Relaxed structures: Fm-3m Co2MnGe(111) on Fm-3m PtIn2(111)

4 cells of Co2MnGe(111) on 3 of PtIn2(111), with [1-10] along [1-21]; the film is strained by −2.4% and −2.4% in the plane and +2.7% along its normal. The learned potential PET-MAD placed the film on the substrate, for up to three pairs of terminations. DFT then relaxed up to 6 Å on each side of the interface, with the rest of the substrate held and the rest of the film rigid, and the same atoms of each slab alone.

The interface (32 Co, 16 Ge, 24 In, 16 Mn and 12 Pt atoms), relaxed in r2SCAN+rVV10:
100
Lattice="0 7.8221 0 -6.7742 -3.9111 0 0 0 40.32" pbc="T T F"
In -6.769 -1.303 6.86
In -4.511 2.608 6.86
In -2.253 6.519 6.86
Pt -4.511 0 7.695
Pt -6.769 3.911 7.695
Pt -2.253 3.911 7.695
In -6.769 1.305 8.621
In -2.253 1.305 8.621
In -4.511 5.216 8.621
In -6.771 -3.909 10.461
In -4.513 0.002 10.461
In -2.255 3.913 10.461
Pt -4.516 -2.607 11.377
Pt -2.258 1.304 11.377
Pt 0 5.215 11.377
In -2.258 -1.304 12.299
In -4.516 2.607 12.299
In 0 2.607 12.299
In -4.516 -2.607 14.143
In -2.258 1.304 14.143
In 0 5.215 14.143
Pt -4.515 2.62 15.056
Pt -0.027 2.657 15.072
Pt -2.253 6.441 15.069
In -4.496 0.018 15.736
In 0.001 0.07 15.786
In -2.299 3.805 16.182
In -2.426 -1.248 17.758
In -6.409 -1.04 17.822
Pt -6.544 2.996 18.181
In -4.27 1.514 18.277
Pt -2.178 3.125 18.915
In -4.512 4.482 18.877
Pt -4.186 -0.811 19.771
In -0.887 0.949 19.762
In -0.709 5.09 19.854
Co -3.183 1.236 20.817
Co -6.123 3.077 20.821
Co -6.408 -0.901 20.854
Co -3.085 4.97 20.937
Mn -1.919 -0.831 21.608
Mn -1.921 3.057 21.673
Mn -5.274 -2.789 21.765
Mn -5.309 1.063 21.772
Co -4.148 -0.852 22.521
Co -0.78 1.101 22.499
Co -0.793 5.017 22.53
Co -4.158 3.058 22.564
Ge -6.428 -0.859 23.346
Ge -3.031 1.109 23.33
Ge -6.42 3.059 23.325
Ge -3.033 5.008 23.37
Co -5.294 -2.808 24.206
Co -1.902 -0.848 24.154
Co -5.295 1.099 24.204
Co -1.902 3.053 24.178
Mn -4.157 -0.853 25.013
Mn -0.779 1.097 25.005
Mn -4.163 3.054 25.023
Mn -0.78 5.017 25.012
Co -6.424 -0.856 25.845
Co -3.031 1.1 25.845
Co -6.423 3.056 25.846
Co -3.033 5.011 25.852
Ge -5.292 -2.811 26.663
Ge -1.905 -0.856 26.663
Ge -5.292 1.1 26.663
Ge -1.905 3.056 26.663
Co -4.163 -0.856 27.503
Co -0.776 1.1 27.503
Co -4.163 3.056 27.503
Co -0.776 5.011 27.503
Mn -6.421 -0.856 28.343
Mn -3.034 1.1 28.343
Mn -6.421 3.056 28.343
Mn -3.034 5.011 28.343
Co -5.292 -2.811 29.184
Co -1.905 -0.856 29.184
Co -5.292 1.1 29.184
Co -1.905 3.056 29.184
Ge -4.163 -0.856 30.024
Ge -0.776 1.1 30.024
Ge -4.163 3.056 30.024
Ge -0.776 5.011 30.024
Co -6.421 -0.856 30.864
Co -3.034 1.1 30.864
Co -6.421 3.056 30.864
Co -3.034 5.011 30.864
Mn -5.292 -2.811 31.704
Mn -1.905 -0.856 31.704
Mn -5.292 1.1 31.704
Mn -1.905 3.056 31.704
Co -4.163 -0.856 32.544
Co -0.776 1.1 32.544
Co -4.163 3.056 32.544
Co -0.776 5.011 32.544
Ge -6.421 -0.856 33.385
Ge -3.034 1.1 33.385
Ge -6.421 3.056 33.385
Ge -3.034 5.011 33.385

The strained slab of Fm-3m Co2MnGe(111) alone (32 Co, 16 Ge and 16 Mn atoms), relaxed in r2SCAN+rVV10:
64
Lattice="0 7.8221 0 -6.7742 -3.9111 0 0 0 25.92" pbc="T T F"
Co -6.442 -0.896 6.778
Co -3.055 1.059 6.778
Co -6.442 3.015 6.778
Co -3.055 4.971 6.778
Mn -5.313 -2.852 7.61
Mn -1.926 -0.896 7.61
Mn -5.313 1.059 7.61
Mn -1.926 3.015 7.61
Co -4.184 -0.896 8.366
Co -0.797 1.059 8.366
Co -4.184 3.015 8.366
Co -0.797 4.97 8.366
Ge -6.441 -0.896 9.218
Ge -3.054 1.06 9.218
Ge -6.441 3.015 9.218
Ge -3.054 4.971 9.218
Co -5.312 -2.85 10.079
Co -1.925 -0.895 10.079
Co -5.312 1.061 10.079
Co -1.925 3.016 10.079
Mn -4.183 -0.895 10.875
Mn -0.796 1.06 10.875
Mn -4.183 3.016 10.875
Mn -0.796 4.972 10.875
Co -6.441 -0.895 11.726
Co -3.054 1.06 11.726
Co -6.441 3.016 11.726
Co -3.054 4.971 11.726
Ge -5.312 -2.85 12.54
Ge -1.925 -0.895 12.54
Ge -5.312 1.061 12.54
Ge -1.925 3.016 12.54
Co -4.183 -0.895 13.38
Co -0.796 1.061 13.38
Co -4.183 3.016 13.38
Co -0.796 4.972 13.38
Mn -6.441 -0.895 14.22
Mn -3.054 1.061 14.22
Mn -6.441 3.016 14.22
Mn -3.054 4.972 14.22
Co -5.312 -2.85 15.061
Co -1.925 -0.895 15.061
Co -5.312 1.061 15.061
Co -1.925 3.016 15.061
Ge -4.183 -0.895 15.901
Ge -0.796 1.061 15.901
Ge -4.183 3.016 15.901
Ge -0.796 4.972 15.901
Co -6.441 -0.895 16.741
Co -3.054 1.061 16.741
Co -6.441 3.016 16.741
Co -3.054 4.972 16.741
Mn -5.312 -2.85 17.581
Mn -1.925 -0.895 17.581
Mn -5.312 1.061 17.581
Mn -1.925 3.016 17.581
Co -4.183 -0.895 18.421
Co -0.796 1.061 18.421
Co -4.183 3.016 18.421
Co -0.796 4.972 18.421
Ge -6.441 -0.895 19.262
Ge -3.054 1.061 19.262
Ge -6.441 3.016 19.262
Ge -3.054 4.972 19.262

The interface (32 Co, 16 Ge, 24 In, 16 Mn and 12 Pt atoms), relaxed in r2SCAN+rVV10:
100
Lattice="0 7.8221 0 -6.7742 -3.9111 0 0 0 40.96" pbc="T T F"
In -6.769 -1.303 6.703
In -4.511 2.608 6.703
In -2.253 6.519 6.703
Pt -4.511 0 7.538
Pt -6.769 3.911 7.538
Pt -2.253 3.911 7.538
In -6.769 1.305 8.464
In -2.253 1.305 8.464
In -4.511 5.216 8.464
In -6.771 -3.909 10.305
In -4.513 0.002 10.305
In -2.255 3.913 10.305
Pt -4.516 -2.607 11.221
Pt -2.258 1.304 11.221
Pt 0 5.215 11.221
In -2.258 -1.304 12.143
In -4.516 2.607 12.143
In 0 2.607 12.143
In -4.516 -2.607 13.986
In -2.258 1.304 13.986
In 0 5.215 13.986
Pt -6.761 -1.273 14.901
Pt -2.295 -1.302 14.905
Pt -4.499 2.58 14.899
In -0.001 0.001 15.655
In -2.258 3.913 15.824
In -4.519 0.002 15.903
In -6.681 -1.24 17.649
In -2.361 -1.26 17.656
In -4.486 2.499 17.651
Pt -6.768 3.908 18.296
Pt -2.267 3.928 18.585
Pt -4.506 -0.008 18.929
In -2.098 1.404 19.345
In -0.129 5.286 19.328
In -4.534 5.046 19.388
Ge -2.337 3.972 21.265
Ge -5.888 -1.931 21.465
Ge -2.259 -0.075 21.469
Ge -5.696 2.174 21.48
Co -4.616 0.059 21.677
Co -1.29 1.994 22.112
Co -4.579 4.036 22.125
Co -1.178 5.868 22.147
Mn -3.482 -1.852 22.871
Mn -0.094 0.058 22.947
Mn -3.52 1.987 22.867
Mn -0.053 3.939 22.873
Co -2.353 3.965 23.747
Co -5.728 -1.905 23.839
Co -2.353 0.067 23.84
Co -5.748 2.004 23.843
Ge -4.609 0.056 24.622
Ge -1.23 2.026 24.627
Ge -4.593 3.966 24.629
Ge -1.232 5.908 24.632
Co -3.483 -1.893 25.429
Co -0.094 0.056 25.449
Co -3.486 2.006 25.429
Co -0.087 3.964 25.429
Mn -5.739 -1.9 26.302
Mn -2.352 0.057 26.302
Mn -5.74 2.011 26.302
Mn -2.352 3.966 26.273
Co -4.61 0.056 27.11
Co -1.223 2.011 27.11
Co -4.61 3.967 27.11
Co -1.223 5.922 27.11
Ge -3.481 -1.9 27.95
Ge -0.094 0.056 27.95
Ge -3.481 2.011 27.95
Ge -0.094 3.967 27.95
Co -5.739 -1.9 28.791
Co -2.352 0.056 28.791
Co -5.739 2.011 28.791
Co -2.352 3.967 28.791
Mn -4.61 0.056 29.631
Mn -1.223 2.011 29.631
Mn -4.61 3.967 29.631
Mn -1.223 5.922 29.631
Co -3.481 -1.9 30.471
Co -0.094 0.056 30.471
Co -3.481 2.011 30.471
Co -0.094 3.967 30.471
Ge -5.739 -1.9 31.311
Ge -2.352 0.056 31.311
Ge -5.739 2.011 31.311
Ge -2.352 3.967 31.311
Co -4.61 0.056 32.151
Co -1.223 2.011 32.151
Co -4.61 3.967 32.151
Co -1.223 5.922 32.151
Mn -3.481 -1.9 32.992
Mn -0.094 0.056 32.992
Mn -3.481 2.011 32.992
Mn -0.094 3.967 32.992
Co -5.739 -1.9 33.832
Co -2.352 0.056 33.832
Co -5.739 2.011 33.832
Co -2.352 3.967 33.832

The strained slab of Fm-3m Co2MnGe(111) alone (32 Co, 16 Ge and 16 Mn atoms), relaxed in r2SCAN+rVV10:
64
Lattice="0 7.8221 0 -6.7742 -3.9111 0 0 0 25.92" pbc="T T F"
Ge -5.758 -1.883 6.856
Ge -2.371 0.072 6.856
Ge -5.758 2.028 6.856
Ge -2.371 3.983 6.856
Co -4.629 0.072 7.615
Co -1.242 2.027 7.615
Co -4.629 3.983 7.615
Co -1.242 5.938 7.615
Mn -3.5 -1.884 8.296
Mn -0.113 0.072 8.296
Mn -3.5 2.028 8.296
Mn -0.113 3.983 8.296
Co -5.759 -1.885 9.268
Co -2.372 0.071 9.268
Co -5.759 2.026 9.268
Co -2.372 3.982 9.268
Ge -4.63 0.07 10.059
Ge -1.243 2.025 10.059
Ge -4.63 3.981 10.059
Ge -1.243 5.936 10.059
Co -3.501 -1.885 10.875
Co -0.114 0.07 10.875
Co -3.501 2.026 10.875
Co -0.114 3.981 10.875
Mn -5.759 -1.885 11.727
Mn -2.372 0.07 11.727
Mn -5.759 2.026 11.727
Mn -2.372 3.981 11.727
Co -4.631 0.069 12.54
Co -1.244 2.024 12.54
Co -4.631 3.98 12.54
Co -1.244 5.936 12.54
Ge -3.502 -1.887 13.38
Ge -0.115 0.069 13.38
Ge -3.502 2.024 13.38
Ge -0.115 3.98 13.38
Co -5.76 -1.887 14.22
Co -2.373 0.069 14.22
Co -5.76 2.024 14.22
Co -2.373 3.98 14.22
Mn -4.631 0.069 15.061
Mn -1.244 2.024 15.061
Mn -4.631 3.98 15.061
Mn -1.244 5.936 15.061
Co -3.502 -1.887 15.901
Co -0.115 0.069 15.901
Co -3.502 2.024 15.901
Co -0.115 3.98 15.901
Ge -5.76 -1.887 16.741
Ge -2.373 0.069 16.741
Ge -5.76 2.024 16.741
Ge -2.373 3.98 16.741
Co -4.631 0.069 17.581
Co -1.244 2.024 17.581
Co -4.631 3.98 17.581
Co -1.244 5.936 17.581
Mn -3.502 -1.887 18.421
Mn -0.115 0.069 18.421
Mn -3.502 2.024 18.421
Mn -0.115 3.98 18.421
Co -5.76 -1.887 19.262
Co -2.373 0.069 19.262
Co -5.76 2.024 19.262
Co -2.373 3.98 19.262
